Relaxed surfaces of Gd3AlO (Pm-3m)

Miller indices refer to the conventional cell with roughly a = 4.8 Å. A slab's termination, or an adsorbate's site, needn't be the most stable one. Unless it was free, the lattice is the bulk crystal's, which may come from another functional.

A (100) slab (4 Al, 12 Gd and 4 O atoms), relaxed in RPBE with the first 10 atoms held:
20
Lattice="6.8442 0 0 0 6.8701 0 0 0 22.6531" pbc="T T F"
Gd 3.422 0.002 6.422
Gd 0 3.437 6.422
Al 3.422 3.416 6.816
Al 0 6.851 6.816
Gd 1.711 1.705 8.864
Gd 5.133 1.705 8.864
O 0 3.422 8.864
Gd 1.711 5.14 8.864
Gd 5.133 5.14 8.864
O 3.422 6.857 8.864
Gd 0 3.398 11.309
Gd 3.422 6.833 11.309
Al 3.422 3.404 11.451
Al 0 6.839 11.451
Gd 1.71 1.668 13.759
Gd 5.134 1.668 13.759
O 0 3.386 13.801
Gd 1.712 5.104 13.759
Gd 5.132 5.104 13.759
O 3.422 6.821 13.801
